Relaxed surfaces of LiTa2N3 (P3112)

Miller indices refer to the conventional cell with roughly a = 5.2 Å, c = 7.4 Å. A slab's termination, or an adsorbate's site, needn't be the most stable one. Unless it was free, the lattice is the bulk crystal's, which may come from another functional.

A (11-22) slab (15 Li, 45 N and 30 Ta atoms), relaxed in PBEsol:
90
Lattice="9.0549 0 0 0 9.0869 0 0 0 23.5685" pbc="T T F"
N 5.468 0.546 7.315
N 8.549 0.459 7.324
N 8.476 3.437 7.334
N 2.502 0.543 7.402
N 5.534 3.494 7.429
Li 1.012 5.005 7.413
Li 3.933 5.071 7.35
Li 7.043 8.072 7.391
N 2.525 3.398 7.512
N 5.568 6.544 7.457
N 8.579 6.56 7.528
N 2.534 6.759 7.487
Ta 7.007 5.044 7.611
Ta 4.15 8.036 7.639
Ta 0.935 8.063 7.586
Ta 7.075 1.932 7.664
Ta 0.942 2.03 7.681
Ta 4.055 2.037 7.681
Ta 8.534 0.527 9.602
Ta 2.487 3.64 9.624
Ta 5.554 3.637 9.62
N 0.99 5.03 9.575
N 4.037 5.062 9.635
Ta 8.557 6.476 9.641
Ta 5.543 6.583 9.631
N 1 8.064 9.576
N 4.042 8.167 9.597
Li 2.532 0.471 9.682
Li 5.562 0.464 9.657
N 4.029 2.032 9.658
N 7.01 2.029 9.669
N 1.019 2.051 9.665
Li 8.56 3.595 9.687
N 7.104 5.03 9.686
Ta 2.564 6.526 9.662
N 7.073 8.061 9.697
Li 7.007 5.029 11.749
Ta 4.025 8.09 11.683
N 2.534 0.477 11.756
N 5.562 0.513 11.784
N 8.59 0.477 11.812
Ta 1.035 1.934 11.784
Ta 4.042 2.033 11.779
Ta 7.082 2.033 11.79
N 2.549 3.521 11.78
N 5.562 3.541 11.784
N 8.575 3.521 11.788
Li 4.117 5.029 11.819
Ta 1.035 5.063 11.784
N 2.527 6.586 11.771
N 5.562 6.585 11.784
N 8.597 6.586 11.797
Li 1.035 8.136 11.784
Ta 7.099 8.09 11.885
Li 5.563 0.464 13.912
Li 8.592 0.471 13.886
N 4.114 2.029 13.9
N 7.095 2.032 13.91
N 1.05 2.051 13.904
Li 2.564 3.595 13.882
Ta 5.57 3.637 13.949
Ta 8.637 3.64 13.945
N 4.02 5.03 13.883
N 7.087 5.062 13.934
Ta 2.568 6.476 13.928
Ta 8.56 6.526 13.907
Ta 5.581 6.583 13.938
N 4.051 8.061 13.872
Ta 2.59 0.527 13.967
N 1.079 5.03 13.994
N 1.069 8.064 13.992
N 7.082 8.167 13.971
Ta 4.049 1.932 15.905
Ta 1.127 2.03 15.887
Ta 7.069 2.037 15.888
Ta 6.974 8.036 15.93
Ta 4.117 5.044 15.958
N 2.546 6.56 16.04
Ta 1.134 8.063 15.982
N 8.599 3.398 16.056
N 5.59 3.494 16.139
N 5.556 6.544 16.112
N 8.59 6.759 16.081
N 2.575 0.459 16.245
N 8.623 0.543 16.167
N 2.648 3.437 16.234
Li 1.057 5.005 16.155
Li 7.191 5.071 16.218
Li 4.081 8.072 16.177
N 5.656 0.546 16.253

A (10-11) slab (18 Li, 54 N and 36 Ta atoms), relaxed in PBEsol with the first 42 atoms held:
108
Lattice="5.2463 0 0 0 17.3333 0 0 0 26.5438" pbc="T T F"
Li 3.473 1.551 11.319
Ta 1.734 7.317 11.338
Li 0.85 10.217 11.319
Ta 4.358 15.983 11.338
Li 2.623 4.417 11.356
Li 0 13.084 11.356
N 1.793 2.604 11.955
N 0.853 5.486 11.966
N 0 8.356 11.997
N 4.416 11.271 11.955
N 3.476 14.153 11.966
N 2.623 17.022 11.997
Ta 0.889 0.745 12.628
Ta 0 3.647 12.607
Ta 3.512 9.412 12.628
Ta 2.623 12.314 12.607
Ta 4.301 6.505 12.656
Ta 1.677 15.172 12.656
N 3.454 4.699 13.244
N 0.831 13.366 13.244
N 4.378 1.798 13.263
N 2.623 7.548 13.309
N 1.754 10.465 13.263
N 0 16.215 13.309
Ta 2.623 2.887 13.84
Ta 0 11.554 13.84
Li 1.774 5.741 13.898
Ta 0.946 8.6 13.946
Li 4.397 14.407 13.898
Ta 3.569 17.267 13.946
N 1.77 1.009 14.545
N 4.393 9.676 14.545
N 0.869 3.893 14.553
N 0 6.777 14.561
N 3.492 12.56 14.553
N 2.623 15.444 14.561
Li 0 2.035 15.225
Ta 4.358 4.935 15.207
Li 3.473 7.836 15.188
Li 2.623 10.702 15.225
Ta 1.734 13.601 15.207
Li 0.85 16.502 15.188
Li 0.531 3.798 7.523
Li 2.189 15.448 7.546
Ta 4.04 9.547 7.644
N 3.304 7.784 7.921
N 2.571 10.757 8.018
N 0.56 16.408 8.001
N 1.649 13.63 8.145
N 5.103 2.072 8.213
N 4.257 4.886 8.152
Ta 1.035 11.883 8.847
Ta 4.48 0.195 8.866
Ta 2.721 6.098 8.899
Ta 1.772 8.854 8.943
Ta 3.61 3.157 8.956
Ta 0.031 14.701 8.965
N 5.204 9.933 9.155
N 2.633 1.352 9.297
N 1.747 4.177 9.262
N 0.807 7.108 9.293
N 3.424 15.782 9.267
N 4.441 12.814 9.355
Ta 0.101 5.362 9.932
Li 1.83 16.85 9.875
Ta 1.013 2.239 10.018
Ta 3.515 11.054 10.021
Ta 2.73 13.945 9.953
Li 4.461 8.145 10.089
N 0.039 0.493 10.684
N 4.436 3.415 10.675
N 3.543 6.291 10.687
N 2.612 9.197 10.724
N 1.752 12.077 10.7
N 0.916 14.944 10.702
N 3.428 3.116 15.842
N 1.789 8.904 15.842
N 0.868 11.759 15.793
N 5.233 14.683 15.843
N 4.374 0.235 15.855
N 2.572 5.971 15.883
Ta 0.767 7.069 16.501
Ta 0.003 9.967 16.456
Ta 4.311 12.826 16.545
Ta 3.465 15.63 16.498
Ta 2.604 1.363 16.571
Ta 1.616 4.126 16.635
N 0.891 2.281 17.164
N 4.331 8.128 17.167
N 2.61 13.843 17.235
N 1.793 16.743 17.244
N 5.202 5.195 17.305
N 3.501 10.967 17.309
Ta 5.197 0.496 17.586
Ta 3.432 6.219 17.647
Ta 2.509 9.102 17.665
Li 1.805 12.044 17.669
Ta 0.812 14.821 17.684
Li 4.234 3.328 17.878
N 3.624 1.409 18.266
N 2.593 4.573 18.292
N 4.542 16.018 18.334
N 1.847 7.341 18.351
N 0.961 10.228 18.448
N 0.108 13.104 18.477
Ta 4.739 11.331 18.855
Li 1.117 5.613 18.97
Li 3.002 17.039 18.951

A (10-11) slab (9 Li, 27 N and 18 Ta atoms), relaxed in PBEsol with the first 18 atoms held:
54
Lattice="5.2463 0 0 2.6232 8.6666 0 0 0 25.9083" pbc="T T F"
N 1.793 2.604 11.319
N 6.099 5.486 11.33
N 5.246 8.356 11.362
Ta 0.889 0.745 11.993
Ta 5.246 3.647 11.971
Ta 4.301 6.505 12.021
N 4.378 1.798 12.628
N 3.454 4.699 12.609
N 2.623 7.548 12.673
Ta 2.623 2.887 13.205
Li 1.774 5.741 13.263
Ta 6.192 8.6 13.31
N 1.77 1.009 13.909
N 6.115 3.893 13.917
N 5.246 6.777 13.926
Li 5.246 2.035 14.589
Ta 4.358 4.935 14.572
Li 3.473 7.836 14.553
N 3.091 7.755 7.412
N 5.085 2.025 7.65
N 4.188 4.89 7.589
Ta 2.725 6.073 8.233
Ta 4.424 0.205 8.282
Ta 3.628 3.145 8.278
N 2.61 1.332 8.666
N 1.729 4.165 8.74
N 6.051 7.048 8.705
Li 4.408 8.16 9.15
Ta 1.014 2.255 9.327
Ta 5.303 5.323 9.316
N 4.434 3.394 10.036
N 3.517 6.287 10.049
N 5.28 0.494 10.068
Li 3.452 1.534 10.719
Ta 6.948 7.313 10.728
Li 2.588 4.418 10.755
N 4.443 0.22 15.223
N 3.48 3.105 15.168
N 2.603 5.997 15.237
Ta 2.647 1.27 15.795
Ta 1.638 4.148 15.889
Ta 6.034 7.042 15.851
N 0.844 2.306 16.556
N 4.365 8.081 16.578
N 5.22 5.16 16.654
Li 4.388 3.347 17.029
Ta 3.454 6.211 17.036
Ta 5.211 0.441 17.072
N 3.572 1.489 17.845
N 7.069 7.306 17.783
N 2.636 4.431 17.851
Ta 2.067 2.587 18.181
Li 6.332 5.586 18.332
Li 5.509 8.36 18.41

A (11-21) slab (15 Li, 45 N and 30 Ta atoms), relaxed in PBEsol with the first 33 atoms held:
90
Lattice="9.0549 0 0 -4.4954 7.8602 0 0 0 27.2944" pbc="T T F"
N 3.561 2.078 11.564
N 5.068 4.676 11.564
N -2.476 7.28 11.564
Ta 4.04 0.001 11.99
Li 5.537 2.608 11.953
Ta -1.942 5.26 12.043
N 6.047 0.563 12.408
N -1.488 3.194 12.393
N 0.032 5.788 12.429
Ta 8.055 1.145 12.8
Li 0.542 3.804 12.8
Ta 2.006 6.328 12.8
N 1.021 1.739 13.207
N 2.518 4.346 13.171
N 4.051 6.974 13.192
Ta 3.04 2.37 13.557
Ta 4.56 4.952 13.61
Li -2.976 7.546 13.647
N 3.548 0.305 14.036
N 5.059 2.909 14.036
N -2.454 5.568 14.036
Li -0.478 6.097 14.424
Ta 5.593 0.889 14.515
Ta -1.975 3.49 14.461
N 7.567 1.417 14.901
N 0.032 4.052 14.88
N 1.552 6.683 14.865
Ta 0.487 1.957 15.272
Ta 2.04 4.634 15.272
Li 3.582 7.293 15.272
N -3.497 7.835 15.642
N 2.531 2.603 15.663
N 4.06 5.228 15.678
N 4.726 1.3 7.554
N 6.159 3.915 7.576
Li -0.978 4.476 7.861
Ta 6.621 2.093 7.958
N 0.954 5.232 8.066
Ta 0.716 7.294 8.069
N 2.563 7.749 8.197
N -0.456 2.57 8.302
Li 0.059 0.516 8.633
Ta 1.443 3.29 8.772
Ta 2.958 5.768 8.881
N 3.516 3.779 9.014
N 2.021 1.274 9.145
N 4.992 6.372 9.133
Ta 5.546 4.448 9.334
Ta 3.942 1.794 9.41
Li -2.171 7.058 9.46
N 6.09 2.334 9.846
N -1.521 4.96 9.938
N 0.03 7.596 9.913
Ta 0.488 5.522 10.29
Li 6.558 0.357 10.389
Ta -1.002 2.805 10.412
N 8.511 0.842 10.677
N 1.009 3.48 10.717
N 2.548 6.099 10.776
Ta 4.588 6.798 11.139
Ta 1.512 1.428 11.188
Li 3.106 4.027 11.218
Li 4.534 3.182 16.043
Ta 3.06 0.579 16.07
Ta -3.016 5.884 16.067
N 5.098 1.225 16.513
N 6.585 3.772 16.489
N -0.976 6.414 16.497
Li 7.058 1.687 16.808
Ta -0.379 4.505 16.929
Ta 1.014 6.926 16.858
N 0.006 2.315 17.345
N 3.072 7.531 17.391
N 1.564 4.866 17.456
Li 2.175 2.882 17.698
Ta 3.556 5.34 17.723
Ta 0.729 0.202 17.832
N 2.57 0.864 18.192
N -3.436 6.096 18.238
N 4.064 3.48 18.344
Ta 6.077 4.108 18.345
Ta 4.526 1.451 18.371
Li -1.411 6.674 18.791
N 6.518 2.041 18.975
N -0.977 4.532 19.038
N 0.641 7.412 19.001
Ta -0.685 2.512 19.143
Ta 2.63 7.72 19.223
Li 0.82 5.412 19.329
N -0.197 0.691 19.791
